Relaxed structures from a DFT study of a single Cu adatom on Cu(110) under 1.5% of biaxial compression

They can include metastable forms and reference structures, such as a clean host or a free molecule. Learned potentials proposed many of the starting structures, and made any amorphous part.

A clean slab (Cu84), relaxed in r2SCAN+rVV10 with the first 36 atoms held:
84
Lattice="9.9198 0 0 0 10.5216 0 0 0 23.1" pbc="T T F"
Cu 0 0 2
Cu 2.48 0 2
Cu 4.96 0 2
Cu 7.44 0 2
Cu 0 3.507 2
Cu 2.48 3.507 2
Cu 4.96 3.507 2
Cu 7.44 3.507 2
Cu 0 7.014 2
Cu 2.48 7.014 2
Cu 4.96 7.014 2
Cu 7.44 7.014 2
Cu 1.24 1.754 3.259
Cu 3.72 1.754 3.259
Cu 6.2 1.754 3.259
Cu 8.68 1.754 3.259
Cu 1.24 5.261 3.259
Cu 3.72 5.261 3.259
Cu 6.2 5.261 3.259
Cu 8.68 5.261 3.259
Cu 1.24 8.768 3.259
Cu 3.72 8.768 3.259
Cu 6.2 8.768 3.259
Cu 8.68 8.768 3.259
Cu 0 0 4.518
Cu 2.48 0 4.518
Cu 4.96 0 4.518
Cu 7.44 0 4.518
Cu 0 3.507 4.518
Cu 2.48 3.507 4.518
Cu 4.96 3.507 4.518
Cu 7.44 3.507 4.518
Cu 0 7.014 4.518
Cu 2.48 7.014 4.518
Cu 4.96 7.014 4.518
Cu 7.44 7.014 4.518
Cu 1.24 1.754 5.797
Cu 3.72 1.754 5.797
Cu 6.2 1.754 5.797
Cu 8.68 1.754 5.797
Cu 1.24 5.261 5.797
Cu 3.72 5.261 5.797
Cu 6.2 5.261 5.797
Cu 8.68 5.261 5.797
Cu 1.24 8.768 5.797
Cu 3.72 8.768 5.797
Cu 6.2 8.768 5.797
Cu 8.68 8.768 5.797
Cu 0 0 7.057
Cu 2.48 0 7.057
Cu 4.96 0 7.057
Cu 7.44 0 7.057
Cu 0 3.507 7.057
Cu 2.48 3.507 7.057
Cu 4.96 3.507 7.057
Cu 7.44 3.507 7.057
Cu 0 7.014 7.057
Cu 2.48 7.014 7.057
Cu 4.96 7.014 7.057
Cu 7.44 7.014 7.057
Cu 1.24 1.754 8.367
Cu 3.72 1.754 8.367
Cu 6.2 1.754 8.367
Cu 8.68 1.754 8.367
Cu 1.24 5.261 8.367
Cu 3.72 5.261 8.367
Cu 6.2 5.261 8.367
Cu 8.68 5.261 8.367
Cu 1.24 8.768 8.367
Cu 3.72 8.768 8.367
Cu 6.2 8.768 8.367
Cu 8.68 8.768 8.367
Cu 0 0 9.536
Cu 2.48 0 9.536
Cu 4.96 0 9.536
Cu 7.44 0 9.536
Cu 0 3.507 9.536
Cu 2.48 3.507 9.536
Cu 4.96 3.507 9.536
Cu 7.44 3.507 9.536
Cu 0 7.014 9.536
Cu 2.48 7.014 9.536
Cu 4.96 7.014 9.536
Cu 7.44 7.014 9.536

A clean slab (Cu84), relaxed in PBEsol with the first 36 atoms held:
84
Lattice="9.9288 0 0 0 10.531 0 0 0 23.1208" pbc="T T F"
Cu 0 0 2.002
Cu 2.482 0 2.002
Cu 4.964 0 2.002
Cu 7.447 0 2.002
Cu 0 3.51 2.002
Cu 2.482 3.51 2.002
Cu 4.964 3.51 2.002
Cu 7.447 3.51 2.002
Cu 0 7.021 2.002
Cu 2.482 7.021 2.002
Cu 4.964 7.021 2.002
Cu 7.447 7.021 2.002
Cu 1.241 1.755 3.262
Cu 3.723 1.755 3.262
Cu 6.205 1.755 3.262
Cu 8.688 1.755 3.262
Cu 1.241 5.266 3.262
Cu 3.723 5.266 3.262
Cu 6.205 5.266 3.262
Cu 8.688 5.266 3.262
Cu 1.241 8.776 3.262
Cu 3.723 8.776 3.262
Cu 6.205 8.776 3.262
Cu 8.688 8.776 3.262
Cu 0 0 4.522
Cu 2.482 0 4.522
Cu 4.964 0 4.522
Cu 7.447 0 4.522
Cu 0 3.51 4.522
Cu 2.482 3.51 4.522
Cu 4.964 3.51 4.522
Cu 7.447 3.51 4.522
Cu 0 7.021 4.522
Cu 2.482 7.021 4.522
Cu 4.964 7.021 4.522
Cu 7.447 7.021 4.522
Cu 1.241 1.755 5.801
Cu 3.723 1.755 5.801
Cu 6.205 1.755 5.801
Cu 8.688 1.755 5.801
Cu 1.241 5.266 5.801
Cu 3.723 5.266 5.801
Cu 6.205 5.266 5.801
Cu 8.688 5.266 5.801
Cu 1.241 8.776 5.801
Cu 3.723 8.776 5.801
Cu 6.205 8.776 5.801
Cu 8.688 8.776 5.801
Cu 0 0 7.061
Cu 2.482 0 7.061
Cu 4.964 0 7.061
Cu 7.447 0 7.061
Cu 0 3.51 7.061
Cu 2.482 3.51 7.061
Cu 4.964 3.51 7.061
Cu 7.447 3.51 7.061
Cu 0 7.021 7.061
Cu 2.482 7.021 7.061
Cu 4.964 7.021 7.061
Cu 7.447 7.021 7.061
Cu 1.241 1.755 8.372
Cu 3.723 1.755 8.372
Cu 6.205 1.755 8.372
Cu 8.688 1.755 8.372
Cu 1.241 5.266 8.372
Cu 3.723 5.266 8.372
Cu 6.205 5.266 8.372
Cu 8.688 5.266 8.372
Cu 1.241 8.776 8.372
Cu 3.723 8.776 8.372
Cu 6.205 8.776 8.372
Cu 8.688 8.776 8.372
Cu 0 0 9.538
Cu 2.482 0 9.538
Cu 4.964 0 9.538
Cu 7.447 0 9.538
Cu 0 3.51 9.538
Cu 2.482 3.51 9.538
Cu 4.964 3.51 9.538
Cu 7.447 3.51 9.538
Cu 0 7.021 9.538
Cu 2.482 7.021 9.538
Cu 4.964 7.021 9.538
Cu 7.447 7.021 9.538

A clean slab (Cu84), relaxed in RPBE with the first 36 atoms held:
84
Lattice="10.2333 0 0 0 10.8541 0 0 0 23.83" pbc="T T F"
Cu 0 0 2.063
Cu 2.558 0 2.063
Cu 5.117 0 2.063
Cu 7.675 0 2.063
Cu 0 3.618 2.063
Cu 2.558 3.618 2.063
Cu 5.117 3.618 2.063
Cu 7.675 3.618 2.063
Cu 0 7.236 2.063
Cu 2.558 7.236 2.063
Cu 5.117 7.236 2.063
Cu 7.675 7.236 2.063
Cu 1.279 1.809 3.362
Cu 3.837 1.809 3.362
Cu 6.396 1.809 3.362
Cu 8.954 1.809 3.362
Cu 1.279 5.427 3.362
Cu 3.837 5.427 3.362
Cu 6.396 5.427 3.362
Cu 8.954 5.427 3.362
Cu 1.279 9.045 3.362
Cu 3.837 9.045 3.362
Cu 6.396 9.045 3.362
Cu 8.954 9.045 3.362
Cu 0 0 4.66
Cu 2.558 0 4.66
Cu 5.117 0 4.66
Cu 7.675 0 4.66
Cu 0 3.618 4.66
Cu 2.558 3.618 4.66
Cu 5.117 3.618 4.66
Cu 7.675 3.618 4.66
Cu 0 7.236 4.66
Cu 2.558 7.236 4.66
Cu 5.117 7.236 4.66
Cu 7.675 7.236 4.66
Cu 1.279 1.809 5.98
Cu 3.837 1.809 5.98
Cu 6.396 1.809 5.98
Cu 8.954 1.809 5.98
Cu 1.279 5.427 5.98
Cu 3.837 5.427 5.98
Cu 6.396 5.427 5.98
Cu 8.954 5.427 5.98
Cu 1.279 9.045 5.98
Cu 3.837 9.045 5.98
Cu 6.396 9.045 5.98
Cu 8.954 9.045 5.98
Cu 0 0 7.28
Cu 2.558 0 7.28
Cu 5.117 0 7.28
Cu 7.675 0 7.28
Cu 0 3.618 7.28
Cu 2.558 3.618 7.28
Cu 5.117 3.618 7.28
Cu 7.675 3.618 7.28
Cu 0 7.236 7.28
Cu 2.558 7.236 7.28
Cu 5.117 7.236 7.28
Cu 7.675 7.236 7.28
Cu 1.279 1.809 8.632
Cu 3.837 1.809 8.632
Cu 6.396 1.809 8.632
Cu 8.954 1.809 8.632
Cu 1.279 5.427 8.632
Cu 3.837 5.427 8.632
Cu 6.396 5.427 8.632
Cu 8.954 5.427 8.632
Cu 1.279 9.045 8.632
Cu 3.837 9.045 8.632
Cu 6.396 9.045 8.632
Cu 8.954 9.045 8.632
Cu 0 0 9.836
Cu 2.558 0 9.836
Cu 5.117 0 9.836
Cu 7.675 0 9.836
Cu 0 3.618 9.836
Cu 2.558 3.618 9.836
Cu 5.117 3.618 9.836
Cu 7.675 3.618 9.836
Cu 0 7.236 9.836
Cu 2.558 7.236 9.836
Cu 5.117 7.236 9.836
Cu 7.675 7.236 9.836
